Relaxed structures: P2/c InTaO4(010) on Pnma Sr2Ge(100)

2 cells of InTaO4(010) on 1 of Sr2Ge(100), with [001] along [010]; the film is strained by +0.5% and −1.9% in the plane and +0.9% along its normal. The learned potential PET-MAD placed the film on the substrate, for up to three pairs of terminations. DFT then relaxed up to 6 Å on each side of the interface, with the rest of the substrate held and the rest of the film rigid, and the same atoms of each slab alone.

The interface (12 Ge, 16 In, 64 O, 24 Sr and 16 Ta atoms), relaxed in r2SCAN+rVV10:
132
Lattice="5.1402 0 0 0 9.5694 0 0 0 60.48" pbc="T T F"
Sr 1.286 7.729 6.587
Sr 1.284 3.782 7.069
Ge 3.856 5.863 7.817
Ge 1.287 0.982 8.29
Sr 3.858 8.996 8.941
Sr 3.861 3.115 9.917
Sr 1.289 6.472 10.279
Sr 1.285 0.746 11.445
Ge 3.855 8.595 12.146
Ge 1.285 3.81 12.203
Sr 3.855 5.537 12.97
Sr 3.855 1.677 14.051
Sr 1.285 7.893 14.353
Sr 1.285 4.032 15.434
Ge 3.855 5.759 16.201
Ge 1.285 0.974 16.258
Sr 3.855 8.817 17.025
Sr 3.855 3.108 18.106
Sr 1.285 6.461 18.408
Sr 1.285 0.753 19.489
Ge 1.285 3.81 20.313
Ge 3.855 8.595 20.256
Sr 3.855 5.537 21.08
Sr 3.855 1.677 22.161
Sr 1.285 7.893 22.463
Sr 1.285 4.032 23.544
Ge 3.855 5.759 24.311
Ge 1.285 0.974 24.368
Sr 3.85 8.786 25.026
Sr 3.848 3.135 26.325
Sr 1.207 6.439 26.786
Sr 1.316 0.518 27.564
Ge 3.879 8.478 28.047
Ge 1.276 3.624 28.959
Sr 3.656 5.91 29.81
Sr 3.979 1.557 29.941
O 4.806 0.239 31.902
In 1.252 3.722 31.878
O 4.525 5.037 31.877
O 2.828 7.213 31.858
O 3.121 2.443 31.962
In 1.256 8.511 32.388
Ta 3.939 1.354 33.215
Ta 3.706 6.095 33.157
O 0.426 2.418 33.532
O 2.084 5.03 33.5
O 2.302 0.263 33.592
O 0.195 7.184 33.568
O 4.668 5.096 34.744
O 2.774 7.181 34.726
O 4.868 0.263 34.759
O 2.978 2.345 34.787
Ta 1.187 6.083 35.136
Ta 1.316 1.363 35.163
In 3.818 8.498 36.03
In 3.824 3.735 36.083
O 2.001 4.883 36.347
O 2.058 0.109 36.38
O 0.497 2.568 36.362
O 0.447 7.327 36.366
O 4.603 0.098 37.76
O 3.043 2.567 37.763
O 4.603 4.883 37.76
O 3.043 7.352 37.763
In 1.25 3.722 38.086
In 1.25 8.507 38.086
Ta 3.822 1.331 38.966
Ta 3.822 6.115 38.966
O 2.199 0.291 39.396
O 0.303 2.372 39.399
O 2.199 5.076 39.396
O 0.303 7.156 39.399
O 4.77 0.289 40.563
O 2.873 2.37 40.564
O 4.77 5.074 40.563
O 2.873 7.155 40.564
Ta 1.252 1.332 40.995
Ta 1.252 6.116 40.995
In 3.821 3.723 41.876
In 3.821 8.508 41.876
O 2.033 0.096 42.198
O 0.473 2.567 42.2
O 2.033 4.881 42.198
O 0.473 7.351 42.2
O 4.603 0.098 43.596
O 3.043 2.567 43.598
O 4.603 4.883 43.596
O 3.043 7.352 43.598
In 1.25 3.722 43.922
In 1.25 8.507 43.922
Ta 3.822 1.331 44.801
Ta 3.822 6.115 44.801
O 2.199 0.291 45.231
O 0.303 2.372 45.235
O 2.199 5.076 45.231
O 0.303 7.156 45.235
O 4.77 0.289 46.399
O 2.873 2.37 46.399
O 4.77 5.074 46.399
O 2.873 7.155 46.399
Ta 1.252 1.332 46.831
Ta 1.252 6.116 46.831
In 3.821 3.723 47.711
In 3.821 8.508 47.711
O 2.033 0.096 48.034
O 0.473 2.567 48.036
O 2.033 4.881 48.034
O 0.473 7.351 48.036
O 4.605 0.098 49.41
O 3.039 2.567 49.41
O 4.605 4.883 49.41
O 3.039 7.351 49.41
In 1.251 3.722 49.766
In 1.251 8.507 49.766
Ta 3.821 1.331 50.594
Ta 3.821 6.115 50.594
O 2.214 0.293 51.056
O 0.286 2.372 51.059
O 2.214 5.078 51.056
O 0.286 7.156 51.059
O 4.82 0.277 52.193
O 2.821 2.389 52.191
O 4.82 5.062 52.193
O 2.821 7.174 52.191
Ta 1.251 1.333 52.723
Ta 1.251 6.117 52.723
In 3.821 3.724 53.354
In 3.821 8.509 53.354
O 2.23 0.186 53.85
O 0.276 2.481 53.852
O 2.23 4.97 53.85
O 0.276 7.266 53.852

The slab of Pnma Sr2Ge(100) alone (12 Ge and 24 Sr atoms), relaxed in r2SCAN+rVV10:
36
Lattice="5.1402 0 0 0 9.5694 0 0 0 38.4" pbc="T T F"
Sr 1.286 7.729 7.528
Sr 1.284 3.782 8.01
Ge 3.856 5.863 8.758
Ge 1.287 0.982 9.232
Sr 3.858 8.996 9.882
Sr 3.861 3.115 10.858
Sr 1.289 6.472 11.22
Sr 1.285 0.746 12.386
Ge 1.285 3.81 13.144
Ge 3.855 8.595 13.087
Sr 3.855 5.537 13.911
Sr 3.855 1.677 14.992
Sr 1.285 7.893 15.294
Sr 1.285 4.032 16.375
Ge 3.855 5.759 17.142
Ge 1.285 0.974 17.199
Sr 3.855 8.817 17.966
Sr 3.855 3.108 19.047
Sr 1.285 6.461 19.349
Sr 1.285 0.753 20.43
Ge 3.855 8.595 21.197
Ge 1.285 3.81 21.254
Sr 3.855 5.537 22.021
Sr 3.855 1.677 23.103
Sr 1.285 7.893 23.404
Sr 1.285 4.032 24.486
Ge 1.285 0.974 25.309
Ge 3.855 5.759 25.252
Sr 3.855 8.804 26.032
Sr 3.857 3.098 27.174
Sr 1.286 6.439 27.585
Sr 1.284 0.583 28.539
Ge 3.853 8.609 29.167
Ge 1.284 3.712 29.628
Sr 3.854 5.805 30.432
Sr 3.853 1.869 30.88

The strained slab of P2/c InTaO4(010) alone (16 In, 64 O and 16 Ta atoms), relaxed in r2SCAN+rVV10:
96
Lattice="5.1402 0 0 0 9.5694 0 0 0 35.84" pbc="T T F"
O 4.793 0.186 6.957
O 2.849 2.477 6.957
O 4.793 4.971 6.958
O 2.849 7.261 6.957
In 1.251 3.723 7.443
In 1.251 8.508 7.443
Ta 3.821 1.331 8.088
Ta 3.821 6.116 8.088
O 2.249 0.269 8.625
O 0.251 2.393 8.626
O 2.249 5.054 8.625
O 0.251 7.178 8.626
O 4.783 0.291 9.753
O 2.858 2.371 9.753
O 4.783 5.076 9.753
O 2.858 7.156 9.753
Ta 1.251 1.331 10.216
Ta 1.251 6.115 10.216
In 3.821 3.723 11.053
In 3.821 8.508 11.053
O 2.033 0.098 11.404
O 0.469 2.564 11.405
O 2.033 4.883 11.404
O 0.469 7.348 11.405
O 4.602 0.098 12.782
O 3.042 2.567 12.785
O 4.602 4.883 12.782
O 3.042 7.351 12.785
In 1.25 3.722 13.108
In 1.25 8.506 13.108
Ta 3.821 1.33 13.988
Ta 3.821 6.115 13.988
O 2.199 0.291 14.418
O 0.302 2.371 14.422
O 2.199 5.075 14.418
O 0.302 7.156 14.422
O 4.77 0.288 15.585
O 2.873 2.37 15.586
O 4.77 5.073 15.585
O 2.873 7.155 15.586
Ta 1.251 1.331 16.018
Ta 1.251 6.116 16.018
In 3.82 3.723 16.898
In 3.82 8.507 16.898
O 2.032 0.096 17.22
O 0.472 2.566 17.222
O 2.032 4.88 17.22
O 0.472 7.351 17.222
O 4.602 0.098 18.618
O 3.042 2.567 18.62
O 4.602 4.883 18.618
O 3.042 7.351 18.62
In 1.25 3.722 18.944
In 1.25 8.506 18.944
Ta 3.821 1.33 19.824
Ta 3.821 6.115 19.824
O 2.199 0.291 20.253
O 0.302 2.371 20.257
O 2.199 5.075 20.253
O 0.302 7.156 20.257
O 4.77 0.288 21.421
O 2.873 2.37 21.422
O 4.77 5.073 21.421
O 2.873 7.155 21.422
Ta 1.251 1.331 21.853
Ta 1.251 6.116 21.853
In 3.82 3.723 22.733
In 3.82 8.507 22.733
O 2.032 0.096 23.056
O 0.472 2.566 23.058
O 2.032 4.88 23.056
O 0.472 7.351 23.058
O 4.605 0.098 24.432
O 3.039 2.566 24.433
O 4.605 4.882 24.432
O 3.039 7.351 24.433
In 1.25 3.722 24.788
In 1.25 8.507 24.788
Ta 3.82 1.33 25.616
Ta 3.82 6.115 25.616
O 2.213 0.293 26.078
O 0.285 2.371 26.082
O 2.213 5.077 26.078
O 0.285 7.156 26.082
O 4.82 0.277 27.215
O 2.821 2.389 27.213
O 4.82 5.061 27.215
O 2.821 7.173 27.213
Ta 1.251 1.332 27.745
Ta 1.251 6.117 27.745
In 3.821 3.724 28.377
In 3.821 8.508 28.377
O 2.229 0.185 28.872
O 0.275 2.481 28.874
O 2.229 4.97 28.872
O 0.275 7.266 28.874
